Relaxed structures from a DFT study of interstitial H at the 1/2⟨110⟩ edge dislocation in Pd (Fm-3m)

They can include metastable forms and reference structures, such as a clean host or a free molecule. Learned potentials proposed many of the starting structures, and made any amorphous part.

The defect in the perfect supercell (HPd288), relaxed in PBEsol with the first 36 atoms held:
289
Lattice="21.9351 0 0 10.9675 20.1486 0 0 0 9.4982" pbc="T T T"
Pd 8.226 6.716 0
Pd 19.193 13.432 0
Pd 21.935 13.432 0
Pd 6.855 8.955 0.792
Pd 9.597 8.955 0.792
Pd 12.339 8.955 0.792
Pd 20.564 15.671 0.792
Pd 8.226 4.478 1.583
Pd 24.677 11.194 1.583
Pd 9.597 6.716 2.375
Pd 17.822 13.432 2.375
Pd 20.564 13.432 2.375
Pd 5.484 8.955 3.166
Pd 8.226 8.955 3.166
Pd 10.968 8.955 3.166
Pd 19.193 15.671 3.166
Pd 15.08 11.194 3.958
Pd 23.306 11.194 3.958
Pd 8.226 6.716 4.749
Pd 19.193 13.432 4.749
Pd 21.935 13.432 4.749
Pd 6.855 8.955 5.541
Pd 9.597 8.955 5.541
Pd 12.339 8.955 5.541
Pd 20.564 15.671 5.541
Pd 8.226 4.478 6.332
Pd 24.677 11.194 6.332
Pd 9.597 6.716 7.124
Pd 17.822 13.432 7.124
Pd 20.564 13.432 7.124
Pd 5.484 8.955 7.915
Pd 8.226 8.955 7.915
Pd 10.968 8.955 7.915
Pd 19.193 15.671 7.915
Pd 15.08 11.194 8.707
Pd 23.306 11.194 8.707
Pd 10.969 -0.001 -0.001
Pd 13.708 -0.002 -0.001
Pd 5.485 6.717 -0.001
Pd 10.968 6.717 0.001
Pd 13.71 6.716 0
Pd 8.226 13.43 0.003
Pd 10.969 13.43 0.002
Pd 13.711 13.431 0.001
Pd 16.452 13.432 0
Pd 24.677 13.432 0
Pd 27.419 13.43 0.001
Pd 1.379 2.239 0.785
Pd 4.119 2.239 0.789
Pd 6.859 2.239 0.79
Pd 9.599 2.239 0.791
Pd 12.338 2.238 0.791
Pd 15.079 2.238 0.791
Pd 17.819 2.238 0.786
Pd 20.566 2.243 0.775
Pd 15.081 8.954 0.791
Pd 17.822 8.956 0.789
Pd 20.564 8.957 0.788
Pd 23.306 8.956 0.789
Pd 26.048 8.955 0.791
Pd 9.598 15.667 0.795
Pd 12.342 15.667 0.792
Pd 15.083 15.669 0.79
Pd 17.823 15.67 0.791
Pd 23.306 15.67 0.791
Pd 26.047 15.669 0.792
Pd 28.789 15.667 0.793
Pd 2.744 4.478 1.58
Pd 5.486 4.478 1.582
Pd 10.968 4.478 1.583
Pd 13.71 4.477 1.583
Pd 16.452 4.477 1.581
Pd 19.195 4.482 1.575
Pd 21.937 4.483 1.574
Pd 8.226 11.192 1.584
Pd 10.968 11.192 1.584
Pd 13.71 11.192 1.584
Pd 16.451 11.193 1.583
Pd 19.193 11.194 1.582
Pd 21.935 11.194 1.582
Pd 27.419 11.193 1.584
Pd 10.973 17.903 1.584
Pd 13.716 17.906 1.581
Pd 16.456 17.909 1.581
Pd 19.196 17.909 1.582
Pd 21.936 17.909 1.582
Pd 24.676 17.908 1.582
Pd 27.416 17.905 1.583
Pd 30.159 17.902 1.585
Pd 4.122 -0.001 2.372
Pd 6.86 -0.001 2.372
Pd 9.599 -0.001 2.373
Pd 12.338 -0.001 2.374
Pd 15.076 -0.002 2.374
Pd 4.113 6.717 2.373
Pd 6.855 6.717 2.374
Pd 12.339 6.716 2.375
Pd 15.081 6.716 2.373
Pd 17.823 6.718 2.371
Pd 20.565 6.721 2.368
Pd 23.307 6.718 2.371
Pd 9.597 13.429 2.377
Pd 12.34 13.43 2.376
Pd 15.082 13.431 2.374
Pd 23.306 13.432 2.375
Pd 26.048 13.431 2.375
Pd 28.79 13.429 2.376
Pd 12.355 20.143 2.367
Pd 28.778 20.142 2.369
Pd 31.534 20.132 2.355
Pd 2.753 2.239 3.163
Pd 5.491 2.239 3.164
Pd 8.229 2.239 3.165
Pd 10.968 2.239 3.166
Pd 13.706 2.239 3.166
Pd 16.445 2.238 3.165
Pd 19.176 2.253 3.153
Pd 21.957 2.254 3.151
Pd 13.71 8.954 3.166
Pd 16.451 8.956 3.165
Pd 19.193 8.957 3.163
Pd 21.936 8.958 3.163
Pd 24.677 8.956 3.164
Pd 10.97 15.665 3.168
Pd 13.713 15.668 3.166
Pd 16.453 15.67 3.166
Pd 21.935 15.67 3.166
Pd 24.677 15.67 3.166
Pd 27.418 15.667 3.167
Pd 30.16 15.664 3.168
H 20.57 1.12 3.958
Pd 4.116 4.479 3.955
Pd 6.857 4.478 3.957
Pd 9.597 4.478 3.958
Pd 12.338 4.478 3.958
Pd 15.079 4.478 3.957
Pd 17.82 4.483 3.956
Pd 20.566 4.493 3.952
Pd 23.311 4.483 3.955
Pd 6.855 11.192 3.959
Pd 9.597 11.192 3.959
Pd 12.339 11.192 3.958
Pd 17.822 11.194 3.957
Pd 20.564 11.195 3.957
Pd 26.048 11.193 3.958
Pd 12.345 17.903 3.956
Pd 15.085 17.909 3.956
Pd 17.825 17.909 3.956
Pd 20.566 17.909 3.957
Pd 23.306 17.908 3.957
Pd 26.047 17.908 3.958
Pd 28.788 17.903 3.958
Pd 31.534 17.893 3.96
Pd 2.753 0 4.747
Pd 5.491 0 4.747
Pd 8.23 0 4.748
Pd 10.968 0 4.748
Pd 13.707 -0.001 4.749
Pd 16.445 -0.001 4.749
Pd 5.485 6.717 4.748
Pd 10.968 6.717 4.749
Pd 13.709 6.716 4.749
Pd 16.45 6.719 4.748
Pd 19.192 6.722 4.745
Pd 21.937 6.722 4.745
Pd 24.68 6.72 4.747
Pd 16.451 13.432 4.749
Pd 24.677 13.432 4.75
Pd 8.226 13.429 4.752
Pd 10.969 13.429 4.751
Pd 13.71 13.431 4.75
Pd 27.419 13.431 4.751
Pd 10.99 20.132 4.759
Pd 30.144 20.133 4.759
Pd 1.387 2.244 5.543
Pd 4.122 2.24 5.538
Pd 6.859 2.239 5.54
Pd 9.598 2.239 5.54
Pd 12.338 2.239 5.541
Pd 15.075 2.239 5.54
Pd 17.81 2.244 5.544
Pd 15.08 8.956 5.54
Pd 17.822 8.957 5.539
Pd 20.564 8.958 5.538
Pd 23.307 8.957 5.539
Pd 26.049 8.956 5.54
Pd 9.598 15.665 5.545
Pd 12.34 15.669 5.542
Pd 15.081 15.671 5.54
Pd 17.823 15.671 5.54
Pd 23.306 15.67 5.541
Pd 26.049 15.67 5.542
Pd 28.791 15.668 5.543
Pd 20.566 2.254 5.557
Pd 2.748 4.481 6.33
Pd 5.487 4.479 6.331
Pd 10.967 4.478 6.332
Pd 13.708 4.478 6.332
Pd 16.448 4.481 6.331
Pd 19.191 4.484 6.328
Pd 21.94 4.484 6.327
Pd 8.226 11.193 6.334
Pd 10.968 11.193 6.333
Pd 13.71 11.193 6.333
Pd 16.451 11.194 6.332
Pd 19.193 11.195 6.331
Pd 21.935 11.195 6.332
Pd 27.419 11.193 6.333
Pd 10.97 17.904 6.337
Pd 13.712 17.91 6.331
Pd 16.454 17.91 6.33
Pd 19.195 17.909 6.331
Pd 21.936 17.909 6.331
Pd 24.678 17.909 6.332
Pd 27.42 17.909 6.333
Pd 30.163 17.904 6.338
Pd 1.379 0 7.125
Pd 4.119 0 7.121
Pd 6.859 0 7.122
Pd 9.599 0 7.123
Pd 12.339 -0.001 7.123
Pd 15.079 -0.001 7.123
Pd 17.819 -0.001 7.126
Pd 4.115 6.718 7.123
Pd 6.856 6.717 7.124
Pd 12.338 6.717 7.124
Pd 15.079 6.717 7.123
Pd 17.821 6.719 7.121
Pd 20.565 6.719 7.118
Pd 23.309 6.72 7.12
Pd 9.597 13.43 7.126
Pd 12.339 13.431 7.125
Pd 15.081 13.432 7.124
Pd 23.306 13.432 7.124
Pd 26.048 13.432 7.125
Pd 28.79 13.431 7.126
Pd 31.534 20.144 7.136
Pd 2.751 2.24 7.913
Pd 5.489 2.239 7.914
Pd 8.229 2.239 7.915
Pd 10.969 2.239 7.915
Pd 13.708 2.239 7.915
Pd 16.447 2.239 7.915
Pd 19.19 2.239 7.913
Pd 21.942 2.239 7.912
Pd 13.709 8.955 7.915
Pd 16.451 8.956 7.914
Pd 19.193 8.957 7.912
Pd 21.935 8.957 7.912
Pd 24.678 8.956 7.914
Pd 10.969 15.668 7.919
Pd 13.711 15.67 7.915
Pd 16.453 15.671 7.914
Pd 21.935 15.67 7.915
Pd 24.677 15.67 7.915
Pd 27.42 15.67 7.916
Pd 30.162 15.667 7.92
Pd 4.116 4.479 8.705
Pd 6.857 4.478 8.706
Pd 9.598 4.478 8.707
Pd 12.338 4.478 8.707
Pd 15.08 4.478 8.707
Pd 17.822 4.478 8.703
Pd 20.566 4.48 8.697
Pd 23.309 4.479 8.702
Pd 6.855 11.193 8.708
Pd 9.597 11.192 8.708
Pd 12.339 11.193 8.708
Pd 17.822 11.194 8.706
Pd 20.564 11.194 8.706
Pd 26.048 11.193 8.707
Pd 12.342 17.908 8.708
Pd 15.084 17.909 8.704
Pd 17.825 17.909 8.705
Pd 20.566 17.909 8.706
Pd 23.306 17.908 8.706
Pd 26.047 17.908 8.706
Pd 28.79 17.907 8.709
Pd 31.534 17.906 8.713
Pd 0.008 -0.001 9.496
Pd 2.751 -0.001 9.495
Pd 5.49 0 9.496
Pd 8.229 0 9.497
Pd 19.19 -0.002 9.497
Pd 16.452 6.716 9.496
Pd 19.194 6.719 9.492
Pd 21.936 6.719 9.492
Pd 24.678 6.717 9.496
Pd 27.415 20.146 9.497
